Relaxed structures from a DFT study of the bcc Mo(110) / 45.2 O atoms per nm² / fcc Cu(111) junction

They can include metastable forms and reference structures, such as a clean host or a free molecule. Learned potentials proposed many of the starting structures, and made any amorphous part.

One of the parted halves (Mo66O35), relaxed in r2SCAN with the first 22 atoms held:
101
Lattice="6.7783 0 0 -0.1807 11.4159 0 0 0 41" pbc="T T F"
Mo 2.149 0.519 6.5
Mo 6.446 1.557 6.5
Mo 3.964 2.595 6.5
Mo 1.483 3.632 6.5
Mo 5.78 4.67 6.5
Mo 3.299 5.708 6.5
Mo 0.818 6.746 6.5
Mo 5.115 7.784 6.5
Mo 2.633 8.821 6.5
Mo 0.152 9.859 6.5
Mo 4.449 10.897 6.5
Mo 0 0 8.729
Mo 4.297 1.038 8.729
Mo 1.816 2.076 8.729
Mo 6.113 3.113 8.729
Mo 3.632 4.151 8.729
Mo 1.15 5.189 8.729
Mo 5.447 6.227 8.729
Mo 2.966 7.265 8.729
Mo 0.485 8.302 8.729
Mo 4.782 9.34 8.729
Mo 2.301 10.378 8.729
Mo 2.146 0.514 10.947
Mo 3.96 2.591 10.946
Mo 1.481 3.632 10.945
Mo 5.78 4.669 10.949
Mo 6.452 1.556 10.952
Mo 3.297 5.708 10.953
Mo 0.819 6.751 10.951
Mo 5.109 7.783 10.955
Mo 2.634 8.819 10.953
Mo 0.151 9.86 10.956
Mo 4.448 10.897 10.95
Mo 6.743 0.002 13.204
Mo 4.262 1.028 13.178
Mo 1.774 2.073 13.205
Mo 6.086 3.105 13.185
Mo 3.588 4.154 13.189
Mo 1.122 5.176 13.185
Mo 5.396 6.213 13.199
Mo 2.928 7.265 13.222
Mo 0.451 8.319 13.188
Mo 4.747 9.33 13.197
Mo 2.268 10.37 13.208
Mo 2.003 0.476 15.422
Mo 6.303 1.538 15.447
Mo 3.844 2.546 15.411
Mo 5.637 4.54 15.405
Mo 0.676 6.707 15.357
Mo 4.94 7.787 15.429
Mo 4.344 10.854 15.404
Mo 1.346 3.618 15.478
Mo 3.151 5.677 15.483
Mo 2.485 8.756 15.512
Mo 0.041 9.801 15.474
O 2.28 2.17 16.546
O 4.728 1.121 16.611
O 4.08 4.212 16.587
O 5.898 6.256 16.601
O 5.255 9.449 16.628
O 2.846 10.553 16.72
O 0.499 0.17 16.768
O 6.64 3.162 16.823
O 1.557 5.392 16.76
O 3.482 7.315 16.762
O 0.934 8.311 16.785
Mo 0.383 6.696 18.108
O 2.475 0.714 18.715
O 3.264 9.126 18.698
Mo 3.624 10.906 18.667
O 5.659 7.542 18.825
Mo 0.534 0.655 18.864
Mo 0.089 2.823 18.918
O 2.051 3.363 18.864
O 5.347 11.286 18.879
O 3.848 5.468 19.047
O 4.885 2.91 19.237
Mo 3.856 7.375 19.157
O 0.025 5.221 19.291
O 1.766 7.12 19.368
Mo 3.443 3.831 19.844
O 3.462 10.822 20.635
O 0.826 0.312 20.854
O 0.307 3.091 20.883
O 3.759 7.506 20.892
O 2.172 5.033 21.118
Mo 0.075 5.184 21.218
O 2.928 2.599 21.252
Mo 1.613 7.034 21.351
O 4.772 4.861 21.506
O 1.364 8.995 21.467
Mo 1.933 10.681 21.603
O 6.521 7.007 21.65
Mo 1.531 3.013 22.478
O 0.394 4.414 22.949
Mo 3.77 5.362 22.997
O 2.519 6.746 23.013
O 2.296 10.99 23.211
O 1.069 1.76 23.467
O 2.994 3.848 23.574
O 4.86 5.793 24.182

One of the parted halves (Mo66O34), relaxed in r2SCAN with the first 22 atoms held:
100
Lattice="6.7783 0 0 -0.1807 11.4159 0 0 0 41" pbc="T T F"
Mo 2.149 0.519 6.5
Mo 6.446 1.557 6.5
Mo 3.964 2.595 6.5
Mo 1.483 3.632 6.5
Mo 5.78 4.67 6.5
Mo 3.299 5.708 6.5
Mo 0.818 6.746 6.5
Mo 5.115 7.784 6.5
Mo 2.633 8.821 6.5
Mo 0.152 9.859 6.5
Mo 4.449 10.897 6.5
Mo 0 0 8.729
Mo 4.297 1.038 8.729
Mo 1.816 2.076 8.729
Mo 6.113 3.113 8.729
Mo 3.632 4.151 8.729
Mo 1.15 5.189 8.729
Mo 5.447 6.227 8.729
Mo 2.966 7.265 8.729
Mo 0.485 8.302 8.729
Mo 4.782 9.34 8.729
Mo 2.301 10.378 8.729
Mo 2.143 0.517 10.94
Mo 6.455 1.563 10.945
Mo 3.963 2.597 10.947
Mo 4.45 10.898 10.942
Mo 1.486 3.638 10.951
Mo 5.782 4.672 10.956
Mo 3.304 5.708 10.962
Mo 0.818 6.745 10.957
Mo 5.11 7.779 10.96
Mo 2.629 8.811 10.951
Mo 0.147 9.854 10.951
Mo 4.265 1.043 13.147
Mo 6.733 0.001 13.185
Mo 1.776 2.084 13.188
Mo 6.09 3.114 13.194
Mo 3.599 4.16 13.212
Mo 1.132 5.18 13.207
Mo 5.406 6.218 13.241
Mo 2.938 7.249 13.231
Mo 0.447 8.312 13.203
Mo 4.747 9.308 13.174
Mo 2.248 10.354 13.172
Mo 1.979 0.513 15.334
Mo 4.311 10.822 15.267
Mo 6.282 1.55 15.444
Mo 3.846 2.555 15.412
Mo 5.65 4.546 15.444
Mo 0.686 6.701 15.417
Mo 1.355 3.63 15.485
Mo 3.171 5.705 15.535
Mo 4.945 7.806 15.499
Mo 2.476 8.688 15.484
Mo 0.011 9.803 15.474
O 2.292 2.137 16.539
O 4.715 1 16.644
O 4.091 4.196 16.618
O 2.782 10.498 16.573
O 0.531 0.174 16.727
O 5.932 6.268 16.682
O 5.206 9.61 16.714
O 6.672 3.146 16.823
O 1.583 5.376 16.806
O 0.93 8.343 16.804
O 3.488 7.401 16.876
Mo 0.5 6.728 18.193
Mo 3.924 10.989 18.18
O 2.737 0.544 18.757
Mo 0.712 0.601 18.76
O 2.314 3.392 18.817
Mo 0.407 2.79 18.888
O 5.786 7.589 18.877
O 3.637 9.4 18.947
O 5.609 0.112 18.966
O 4.032 5.572 19.047
O 5.186 3.005 19.212
Mo 3.957 7.493 19.177
O 0.244 5.269 19.446
O 1.858 7.256 19.462
Mo 3.737 3.916 19.77
O 0.734 11.389 20.61
O 0.609 2.958 20.873
O 3.871 7.574 20.923
O 3.22 2.547 21.109
O 2.469 5.014 21.149
Mo 0.387 5.097 21.325
O 5.067 4.815 21.543
Mo 1.886 7.01 21.521
O 0.042 6.91 21.867
O 1.665 9.101 22.053
Mo 0.854 10.689 22.233
Mo 1.886 2.698 22.337
O 6.09 10.442 22.849
O 1.652 0.99 23.001
O 0.774 4.065 22.957
Mo 4.031 5.129 23.053
O 2.856 6.567 23.139
O 3.259 3.544 23.497
O 5.1 5.441 24.298

One of the parted halves (Cu69O), relaxed in r2SCAN with the first 28 atoms held:
70
Lattice="6.7783 0 0 -0.1807 11.4159 0 0 0 41" pbc="T T F"
Cu 0.124 0.364 31.206
Cu 4.469 1.18 31.206
Cu 2.035 1.995 31.206
Cu 6.379 2.81 31.206
Cu 3.946 3.626 31.206
Cu 1.512 4.441 31.206
Cu 5.857 5.257 31.206
Cu 3.423 6.072 31.206
Cu 0.989 6.888 31.206
Cu 5.334 7.703 31.206
Cu 2.9 8.518 31.206
Cu 0.466 9.334 31.206
Cu 4.811 10.149 31.206
Cu 2.377 10.965 31.206
Cu 5.471 0.13 33.271
Cu 3.038 0.945 33.271
Cu 0.604 1.76 33.271
Cu 4.949 2.576 33.271
Cu 2.515 3.391 33.271
Cu 0.081 4.207 33.271
Cu 4.426 5.022 33.271
Cu 1.992 5.837 33.271
Cu 6.337 6.653 33.271
Cu 3.903 7.468 33.271
Cu 1.469 8.284 33.271
Cu 5.814 9.099 33.271
Cu 3.38 9.915 33.271
Cu 0.946 10.73 33.271
O 2.483 3.335 23.918
Cu 1.967 1.837 24.942
Cu 3.992 3.527 24.976
Cu 1.419 4.415 24.989
Cu 0.068 0.238 25.079
Cu 4.448 1.03 25.076
Cu 6.314 2.696 25.091
Cu 5.842 5.161 25.114
Cu 0.865 6.832 25.105
Cu 5.253 7.608 25.098
Cu 2.819 8.414 25.103
Cu 0.394 9.231 25.065
Cu 4.745 10.028 25.069
Cu 2.314 10.841 25.076
Cu 5.411 0.03 27.112
Cu 2.968 0.848 27.081
Cu 0.57 1.651 27.09
Cu 4.889 2.494 27.088
Cu 2.459 3.299 27.081
Cu 0.048 4.113 27.096
Cu 4.348 4.925 27.057
Cu 1.946 5.744 27.053
Cu 6.261 6.549 27.12
Cu 3.835 7.342 27.084
Cu 1.417 8.18 27.115
Cu 5.751 8.995 27.116
Cu 3.33 9.805 27.117
Cu 0.886 10.622 27.114
Cu 5.898 1.424 29.148
Cu 3.463 2.236 29.143
Cu 1.027 3.049 29.146
Cu 5.375 3.87 29.149
Cu 2.94 4.681 29.139
Cu 4.847 6.305 29.149
Cu 1.551 0.603 29.16
Cu 0.509 5.495 29.156
Cu 2.416 7.121 29.15
Cu -0.018 7.939 29.16
Cu 4.323 8.754 29.163
Cu 1.894 9.574 29.16
Cu 6.234 10.391 29.156
Cu 3.799 11.209 29.153

One of the parted halves (Mo66O35), relaxed in r2SCAN with the first 22 atoms held:
101
Lattice="6.7783 0 0 -0.1807 11.4159 0 0 0 41" pbc="T T F"
Mo 2.149 0.519 6.5
Mo 6.446 1.557 6.5
Mo 3.964 2.595 6.5
Mo 1.483 3.632 6.5
Mo 5.78 4.67 6.5
Mo 3.299 5.708 6.5
Mo 0.818 6.746 6.5
Mo 5.115 7.784 6.5
Mo 2.633 8.821 6.5
Mo 0.152 9.859 6.5
Mo 4.449 10.897 6.5
Mo 0 0 8.729
Mo 4.297 1.038 8.729
Mo 1.816 2.076 8.729
Mo 6.113 3.113 8.729
Mo 3.632 4.151 8.729
Mo 1.15 5.189 8.729
Mo 5.447 6.227 8.729
Mo 2.966 7.265 8.729
Mo 0.485 8.302 8.729
Mo 4.782 9.34 8.729
Mo 2.301 10.378 8.729
Mo 2.144 0.518 10.945
Mo 6.455 1.561 10.948
Mo 2.63 8.814 10.948
Mo 4.449 10.9 10.942
Mo 3.961 2.594 10.95
Mo 1.486 3.635 10.952
Mo 5.781 4.67 10.956
Mo 3.303 5.708 10.962
Mo 0.817 6.746 10.955
Mo 5.109 7.782 10.956
Mo 0.147 9.858 10.951
Mo 6.737 0.005 13.192
Mo 4.266 1.043 13.16
Mo 1.773 2.079 13.203
Mo 6.091 3.107 13.196
Mo 3.596 4.159 13.211
Mo 1.132 5.174 13.197
Mo 5.402 6.217 13.23
Mo 2.939 7.253 13.22
Mo 0.445 8.319 13.189
Mo 4.75 9.315 13.17
Mo 2.246 10.362 13.18
Mo 4.31 10.831 15.288
Mo 1.97 0.512 15.388
Mo 3.844 2.536 15.418
Mo 5.653 4.51 15.423
Mo 0.686 6.698 15.37
Mo 6.298 1.525 15.495
Mo 1.359 3.613 15.496
Mo 3.176 5.711 15.512
Mo 4.937 7.842 15.466
Mo 2.474 8.716 15.463
Mo 0.009 9.856 15.485
O 2.302 2.145 16.57
O 4.089 4.197 16.597
O 5.908 6.266 16.606
O 2.789 10.508 16.604
O 4.71 0.99 16.688
O 5.211 9.62 16.713
O 0.538 0.169 16.804
O 6.673 3.133 16.846
O 1.578 5.369 16.766
O 3.488 7.415 16.841
O 0.921 8.363 16.751
Mo 0.471 6.735 18.087
Mo 3.912 11.028 18.215
O 2.717 0.542 18.842
O 2.25 3.398 18.844
O 5.788 7.605 18.79
Mo 0.309 2.862 18.94
O 3.664 9.417 18.93
O 5.602 0.126 19.03
Mo 0.694 0.648 18.995
O 4.008 5.567 18.996
Mo 3.958 7.5 19.119
O 5.108 3.019 19.227
O 0.205 5.259 19.278
O 1.898 7.235 19.283
Mo 3.657 3.957 19.79
O 0.877 0.416 20.846
O 0.533 3.151 20.865
O 3.875 7.545 20.853
O 2.349 5.142 21.074
O 3.156 2.724 21.213
Mo 0.248 5.254 21.211
Mo 1.734 7.166 21.298
O 4.938 4.948 21.446
O 1.498 9.077 21.361
O 6.646 7.071 21.623
Mo 1.445 10.705 22.218
Mo 1.79 3.076 22.43
O 3.05 11.1 22.588
O 0.605 4.443 22.916
Mo 3.913 5.515 22.908
O 2.616 6.865 22.961
O 1.425 1.718 23.341
O 3.198 3.983 23.527
O 0.558 10.484 23.635
O 5.013 5.986 24.064

One of the parted halves (Cu69), relaxed in r2SCAN with the first 28 atoms held:
69
Lattice="6.7783 0 0 -0.1807 11.4159 0 0 0 41" pbc="T T F"
Cu 0.124 0.364 31.206
Cu 4.469 1.18 31.206
Cu 2.035 1.995 31.206
Cu 6.379 2.81 31.206
Cu 3.946 3.626 31.206
Cu 1.512 4.441 31.206
Cu 5.857 5.257 31.206
Cu 3.423 6.072 31.206
Cu 0.989 6.888 31.206
Cu 5.334 7.703 31.206
Cu 2.9 8.518 31.206
Cu 0.466 9.334 31.206
Cu 4.811 10.149 31.206
Cu 2.377 10.965 31.206
Cu 5.471 0.13 33.271
Cu 3.038 0.945 33.271
Cu 0.604 1.76 33.271
Cu 4.949 2.576 33.271
Cu 2.515 3.391 33.271
Cu 0.081 4.207 33.271
Cu 4.426 5.022 33.271
Cu 1.992 5.837 33.271
Cu 6.337 6.653 33.271
Cu 3.903 7.468 33.271
Cu 1.469 8.284 33.271
Cu 5.814 9.099 33.271
Cu 3.38 9.915 33.271
Cu 0.946 10.73 33.271
Cu 0.072 0.254 25.073
Cu 4.42 1.064 25.067
Cu 1.987 1.886 25.07
Cu 6.328 2.697 25.067
Cu 3.903 3.504 25.093
Cu 1.465 4.322 25.093
Cu 5.847 5.13 25.095
Cu 0.897 6.796 25.095
Cu 5.277 7.595 25.1
Cu 2.832 8.415 25.102
Cu 0.41 9.228 25.069
Cu 4.755 10.034 25.074
Cu 2.323 10.859 25.072
Cu 5.419 0.023 27.108
Cu 2.984 0.833 27.112
Cu 0.554 1.651 27.113
Cu 4.9 2.475 27.111
Cu 2.469 3.291 27.105
Cu 0.036 4.099 27.118
Cu 4.357 4.936 27.061
Cu 1.967 5.738 27.066
Cu 6.274 6.538 27.113
Cu 3.845 7.348 27.085
Cu 1.421 8.167 27.112
Cu 5.756 8.989 27.116
Cu 3.329 9.804 27.115
Cu 0.89 10.619 27.113
Cu 2.945 4.68 29.147
Cu 1.552 0.599 29.162
Cu 5.895 1.419 29.16
Cu 3.462 2.232 29.159
Cu 1.031 3.047 29.161
Cu 5.373 3.869 29.153
Cu 0.515 5.494 29.155
Cu 4.85 6.308 29.151
Cu 2.422 7.12 29.154
Cu -0.014 7.938 29.159
Cu 4.326 8.751 29.162
Cu 1.896 9.568 29.16
Cu 6.239 10.386 29.161
Cu 3.808 11.199 29.161

One of the parted halves (CuMo66O35), relaxed in r2SCAN with the first 22 atoms held:
102
Lattice="6.7783 0 0 -0.1807 11.4159 0 0 0 41" pbc="T T F"
Mo 2.149 0.519 6.5
Mo 6.446 1.557 6.5
Mo 3.964 2.595 6.5
Mo 1.483 3.632 6.5
Mo 5.78 4.67 6.5
Mo 3.299 5.708 6.5
Mo 0.818 6.746 6.5
Mo 5.115 7.784 6.5
Mo 2.633 8.821 6.5
Mo 0.152 9.859 6.5
Mo 4.449 10.897 6.5
Mo 0 0 8.729
Mo 4.297 1.038 8.729
Mo 1.816 2.076 8.729
Mo 6.113 3.113 8.729
Mo 3.632 4.151 8.729
Mo 1.15 5.189 8.729
Mo 5.447 6.227 8.729
Mo 2.966 7.265 8.729
Mo 0.485 8.302 8.729
Mo 4.782 9.34 8.729
Mo 2.301 10.378 8.729
Mo 2.144 0.517 10.946
Mo 6.455 1.559 10.948
Mo 2.63 8.814 10.948
Mo 4.449 10.901 10.943
Mo 3.96 2.594 10.951
Mo 1.486 3.634 10.952
Mo 5.781 4.67 10.954
Mo 3.304 5.709 10.962
Mo 0.816 6.746 10.953
Mo 5.11 7.784 10.956
Mo 0.147 9.858 10.953
Mo 6.737 0.005 13.196
Mo 4.266 1.041 13.164
Mo 1.774 2.076 13.205
Mo 6.092 3.104 13.193
Mo 3.595 4.158 13.208
Mo 1.133 5.172 13.192
Mo 5.404 6.217 13.226
Mo 2.941 7.254 13.214
Mo 0.445 8.322 13.189
Mo 4.749 9.319 13.174
Mo 2.247 10.362 13.186
Mo 4.308 10.839 15.308
Mo 1.972 0.507 15.402
Mo 3.849 2.526 15.423
Mo 5.657 4.493 15.411
Mo 0.694 6.696 15.357
Mo 6.299 1.525 15.504
Mo 1.365 3.6 15.494
Mo 3.184 5.718 15.501
Mo 4.932 7.855 15.458
Mo 2.474 8.724 15.463
Mo 0.005 9.871 15.49
O 2.307 2.142 16.578
O 4.092 4.196 16.585
O 5.899 6.258 16.576
O 2.79 10.496 16.627
O 4.711 1.003 16.698
O 1.582 5.349 16.741
O 0.906 8.372 16.734
O 5.211 9.629 16.729
O 0.539 0.187 16.824
O 3.506 7.421 16.847
O 6.682 3.126 16.858
Mo 0.464 6.72 18.033
Mo 3.927 11.001 18.244
O 5.786 7.59 18.774
O 2.708 0.499 18.874
Mo 0.364 2.874 18.943
O 2.281 3.368 18.881
Mo 0.704 0.67 18.99
O 4.024 5.55 18.963
O 3.712 9.392 18.998
O 5.626 0.125 19.05
O 1.947 7.216 19.14
Mo 3.97 7.479 19.09
O 5.136 3.01 19.246
O 0.202 5.227 19.213
Mo 3.712 3.954 19.796
O 0.83 0.491 20.94
O 0.526 3.227 20.911
O 3.825 7.424 20.92
O 2.319 5.223 21.04
Mo 1.674 7.217 21.121
O 1.488 9.179 21.075
Mo 0.189 5.313 21.152
O 3.174 2.811 21.291
O 4.928 4.994 21.366
O 6.582 7.199 21.526
Mo 0.974 10.542 22.134
Mo 1.81 3.265 22.471
Mo 3.819 5.827 22.67
O 0.579 4.637 22.891
O 2.371 6.996 22.886
O 6.338 9.948 23.023
Cu 5.758 8.205 23.147
O 2.251 10.851 23.192
O 1.47 2.01 23.516
O 3.235 4.33 23.473
O 4.957 6.636 23.705

One of the parted halves (Cu68), relaxed in r2SCAN with the first 28 atoms held:
68
Lattice="6.7783 0 0 -0.1807 11.4159 0 0 0 41" pbc="T T F"
Cu 0.124 0.364 31.206
Cu 4.469 1.18 31.206
Cu 2.035 1.995 31.206
Cu 6.379 2.81 31.206
Cu 3.946 3.626 31.206
Cu 1.512 4.441 31.206
Cu 5.857 5.257 31.206
Cu 3.423 6.072 31.206
Cu 0.989 6.888 31.206
Cu 5.334 7.703 31.206
Cu 2.9 8.518 31.206
Cu 0.466 9.334 31.206
Cu 4.811 10.149 31.206
Cu 2.377 10.965 31.206
Cu 5.471 0.13 33.271
Cu 3.038 0.945 33.271
Cu 0.604 1.76 33.271
Cu 4.949 2.576 33.271
Cu 2.515 3.391 33.271
Cu 0.081 4.207 33.271
Cu 4.426 5.022 33.271
Cu 1.992 5.837 33.271
Cu 6.337 6.653 33.271
Cu 3.903 7.468 33.271
Cu 1.469 8.284 33.271
Cu 5.814 9.099 33.271
Cu 3.38 9.915 33.271
Cu 0.946 10.73 33.271
Cu 0.057 0.252 25.078
Cu 4.409 1.072 25.069
Cu 1.977 1.89 25.075
Cu 6.322 2.687 25.069
Cu 3.897 3.503 25.105
Cu 1.461 4.321 25.098
Cu 5.863 5.098 25.122
Cu 0.925 6.78 25.121
Cu 2.751 8.472 25.121
Cu 0.382 9.235 25.104
Cu 4.726 10.047 25.111
Cu 2.306 10.88 25.074
Cu 3.862 7.357 27.042
Cu 5.409 0.016 27.117
Cu 2.975 0.833 27.119
Cu 0.546 1.651 27.115
Cu 4.896 2.468 27.118
Cu 2.463 3.29 27.112
Cu 0.03 4.108 27.128
Cu 4.354 4.935 27.073
Cu 1.976 5.737 27.072
Cu 6.252 6.556 27.08
Cu 1.397 8.155 27.118
Cu 5.737 8.969 27.089
Cu 3.321 9.791 27.12
Cu 0.876 10.619 27.124
Cu 4.849 6.31 29.14
Cu 2.425 7.123 29.148
Cu 1.546 0.599 29.164
Cu 5.892 1.413 29.163
Cu 3.458 2.231 29.163
Cu 1.025 3.048 29.161
Cu 5.369 3.866 29.159
Cu 2.939 4.68 29.154
Cu 0.513 5.501 29.152
Cu -0.02 7.938 29.154
Cu 4.327 8.748 29.157
Cu 1.89 9.567 29.161
Cu 6.231 10.38 29.164
Cu 3.801 11.195 29.162

One of the parted halves (Mo66O34), relaxed in r2SCAN with the first 22 atoms held:
100
Lattice="6.7783 0 0 -0.1807 11.4159 0 0 0 41" pbc="T T F"
Mo 2.149 0.519 6.5
Mo 6.446 1.557 6.5
Mo 3.964 2.595 6.5
Mo 1.483 3.632 6.5
Mo 5.78 4.67 6.5
Mo 3.299 5.708 6.5
Mo 0.818 6.746 6.5
Mo 5.115 7.784 6.5
Mo 2.633 8.821 6.5
Mo 0.152 9.859 6.5
Mo 4.449 10.897 6.5
Mo 0 0 8.729
Mo 4.297 1.038 8.729
Mo 1.816 2.076 8.729
Mo 6.113 3.113 8.729
Mo 3.632 4.151 8.729
Mo 1.15 5.189 8.729
Mo 5.447 6.227 8.729
Mo 2.966 7.265 8.729
Mo 0.485 8.302 8.729
Mo 4.782 9.34 8.729
Mo 2.301 10.378 8.729
Mo 2.143 0.517 10.94
Mo 6.455 1.562 10.945
Mo 3.962 2.597 10.947
Mo 4.449 10.898 10.942
Mo 1.485 3.638 10.951
Mo 5.781 4.672 10.956
Mo 3.303 5.708 10.962
Mo 0.817 6.744 10.957
Mo 5.109 7.778 10.96
Mo 2.628 8.811 10.951
Mo 0.147 9.853 10.952
Mo 4.263 1.043 13.147
Mo 6.731 0 13.186
Mo 1.775 2.083 13.189
Mo 6.088 3.113 13.194
Mo 3.597 4.159 13.211
Mo 1.13 5.179 13.206
Mo 5.404 6.216 13.24
Mo 2.936 7.249 13.231
Mo 0.446 8.311 13.202
Mo 4.746 9.307 13.173
Mo 2.246 10.353 13.172
Mo 1.976 0.514 15.334
Mo 4.309 10.821 15.267
Mo 6.279 1.548 15.445
Mo 3.843 2.554 15.413
Mo 5.647 4.544 15.443
Mo 0.682 6.699 15.414
Mo 1.352 3.629 15.486
Mo 3.168 5.703 15.534
Mo 4.942 7.806 15.498
Mo 2.473 8.687 15.483
Mo 0.008 9.803 15.474
O 2.289 2.137 16.54
O 4.711 0.998 16.644
O 4.088 4.196 16.617
O 2.779 10.498 16.572
O 0.528 0.172 16.728
O 5.928 6.267 16.68
O 5.203 9.608 16.714
O 6.669 3.145 16.824
O 1.579 5.378 16.806
O 0.928 8.339 16.803
O 3.485 7.399 16.874
Mo 0.493 6.726 18.194
Mo 3.915 10.987 18.181
O 2.728 0.542 18.759
Mo 0.704 0.6 18.761
O 2.305 3.393 18.817
Mo 0.4 2.789 18.888
O 5.779 7.586 18.877
O 3.629 9.398 18.944
O 5.601 0.11 18.967
O 4.023 5.571 19.048
O 5.178 3.004 19.214
Mo 3.949 7.49 19.176
O 0.236 5.268 19.447
O 1.85 7.255 19.463
Mo 3.728 3.914 19.773
O 0.722 11.388 20.612
O 0.598 2.958 20.876
O 3.861 7.578 20.922
O 3.208 2.545 21.109
O 2.461 5.014 21.149
Mo 0.378 5.097 21.326
O 5.059 4.817 21.544
Mo 1.879 7.01 21.522
O 0.034 6.91 21.867
O 1.658 9.101 22.053
Mo 0.844 10.687 22.234
Mo 1.876 2.696 22.339
O 6.081 10.437 22.851
O 1.642 0.989 23.004
O 0.764 4.066 22.957
Mo 4.022 5.127 23.054
O 2.849 6.567 23.139
O 3.247 3.542 23.497
O 5.09 5.437 24.301

One of the parted halves (Cu69O), relaxed in r2SCAN with the first 28 atoms held:
70
Lattice="6.7783 0 0 -0.1807 11.4159 0 0 0 41" pbc="T T F"
Cu 0.124 0.364 31.206
Cu 4.469 1.18 31.206
Cu 2.035 1.995 31.206
Cu 6.379 2.81 31.206
Cu 3.946 3.626 31.206
Cu 1.512 4.441 31.206
Cu 5.857 5.257 31.206
Cu 3.423 6.072 31.206
Cu 0.989 6.888 31.206
Cu 5.334 7.703 31.206
Cu 2.9 8.518 31.206
Cu 0.466 9.334 31.206
Cu 4.811 10.149 31.206
Cu 2.377 10.965 31.206
Cu 5.471 0.13 33.271
Cu 3.038 0.945 33.271
Cu 0.604 1.76 33.271
Cu 4.949 2.576 33.271
Cu 2.515 3.391 33.271
Cu 0.081 4.207 33.271
Cu 4.426 5.022 33.271
Cu 1.992 5.837 33.271
Cu 6.337 6.653 33.271
Cu 3.903 7.468 33.271
Cu 1.469 8.284 33.271
Cu 5.814 9.099 33.271
Cu 3.38 9.915 33.271
Cu 0.946 10.73 33.271
O 5.86 1.328 23.904
Cu 4.331 1.059 24.949
Cu 0.117 0.198 24.972
Cu 6.331 2.79 24.97
Cu 2.002 1.912 25.09
Cu 3.862 3.588 25.112
Cu 1.466 4.362 25.094
Cu 5.837 5.179 25.107
Cu 0.901 6.803 25.097
Cu 5.275 7.594 25.099
Cu 2.83 8.391 25.102
Cu 0.415 9.204 25.08
Cu 4.728 9.995 25.087
Cu 2.31 10.831 25.081
Cu 5.407 0.035 27.08
Cu 2.994 0.839 27.071
Cu 0.529 1.656 27.088
Cu 4.893 2.481 27.079
Cu 2.454 3.299 27.106
Cu 0.022 4.094 27.084
Cu 4.36 4.947 27.075
Cu 1.97 5.751 27.072
Cu 6.279 6.554 27.125
Cu 3.848 7.354 27.093
Cu 1.421 8.171 27.122
Cu 5.753 9.002 27.119
Cu 3.323 9.803 27.12
Cu 0.863 10.64 27.083
Cu 1.553 0.607 29.142
Cu 3.463 2.234 29.147
Cu 1.027 3.046 29.15
Cu 5.373 3.867 29.147
Cu 2.941 4.682 29.15
Cu 0.513 5.491 29.146
Cu 1.886 9.58 29.149
Cu 3.801 11.208 29.148
Cu 5.891 1.42 29.151
Cu 4.85 6.308 29.155
Cu 2.421 7.126 29.158
Cu -0.018 7.947 29.164
Cu 4.325 8.757 29.168
Cu 6.234 10.395 29.157

One of the parted halves (Mo66O35, net moment 3.8 μB), relaxed in r2SCAN with the first 22 atoms held:
101
Lattice="6.7783 0 0 -0.1807 11.4159 0 0 0 41" pbc="T T F"
Mo 2.149 0.519 6.5
Mo 6.446 1.557 6.5
Mo 3.964 2.595 6.5
Mo 1.483 3.632 6.5
Mo 5.78 4.67 6.5
Mo 3.299 5.708 6.5
Mo 0.818 6.746 6.5
Mo 5.115 7.784 6.5
Mo 2.633 8.821 6.5
Mo 0.152 9.859 6.5
Mo 4.449 10.897 6.5
Mo 0 0 8.729
Mo 4.297 1.038 8.729
Mo 1.816 2.076 8.729
Mo 6.113 3.113 8.729
Mo 3.632 4.151 8.729
Mo 1.15 5.189 8.729
Mo 5.447 6.227 8.729
Mo 2.966 7.265 8.729
Mo 0.485 8.302 8.729
Mo 4.782 9.34 8.729
Mo 2.301 10.378 8.729
Mo 2.146 0.513 10.949
Mo 3.96 2.589 10.948
Mo 1.481 3.631 10.946
Mo 5.779 4.668 10.95
Mo 3.296 5.704 10.95
Mo 0.819 6.749 10.948
Mo 6.452 1.556 10.953
Mo 5.11 7.783 10.952
Mo 2.634 8.819 10.952
Mo 0.151 9.859 10.955
Mo 4.449 10.896 10.951
Mo 6.742 0.002 13.21
Mo 4.26 1.03 13.182
Mo 1.773 2.072 13.212
Mo 6.084 3.105 13.191
Mo 3.587 4.152 13.192
Mo 1.118 5.173 13.187
Mo 5.39 6.211 13.193
Mo 2.928 7.265 13.213
Mo 0.448 8.316 13.189
Mo 4.746 9.333 13.197
Mo 2.264 10.371 13.212
Mo 0.663 6.697 15.331
Mo 1.998 0.476 15.432
Mo 6.302 1.541 15.45
Mo 3.843 2.552 15.419
Mo 5.64 4.548 15.421
Mo 4.946 7.783 15.424
Mo 4.339 10.847 15.406
Mo 1.343 3.61 15.488
Mo 3.151 5.669 15.476
Mo 2.481 8.743 15.501
Mo 0.034 9.797 15.48
O 4.73 1.124 16.603
O 2.284 2.166 16.561
O 4.076 4.219 16.595
O 5.9 6.281 16.6
O 5.245 9.443 16.633
O 3.475 7.31 16.715
O 2.838 10.527 16.716
O 0.49 0.165 16.776
O 6.636 3.17 16.841
O 1.563 5.419 16.75
O 0.927 8.283 16.762
Mo 0.394 6.676 18.166
O 2.436 0.641 18.726
O 3.225 9.022 18.714
Mo 3.597 10.832 18.669
Mo 0.501 0.619 18.876
Mo 0.05 2.811 18.946
O 2.013 3.365 18.871
O 5.64 7.597 18.944
O 5.321 11.234 18.873
O 3.783 5.511 19.084
O 4.831 2.933 19.241
Mo 3.884 7.338 19.261
O -0.021 5.17 19.363
O 1.738 7.124 19.524
Mo 3.376 3.759 19.925
O 3.428 10.755 20.641
O 0.827 0.26 20.853
O 0.249 3.044 20.883
O 3.75 7.505 20.991
O 2.909 2.551 21.231
O 2.118 4.998 21.153
Mo 0.023 5.145 21.273
O 4.718 4.822 21.548
Mo 1.604 7.003 21.454
O 6.51 6.971 21.742
O 1.375 8.963 21.701
Mo 1.937 10.656 21.652
Mo 1.42 2.879 22.532
O 0.302 4.356 22.952
Mo 3.725 5.232 23.081
O 2.521 6.647 23.108
O 2.365 11.124 23.206
O 0.86 1.666 23.51
O 2.898 3.73 23.598
O 4.808 5.594 24.295
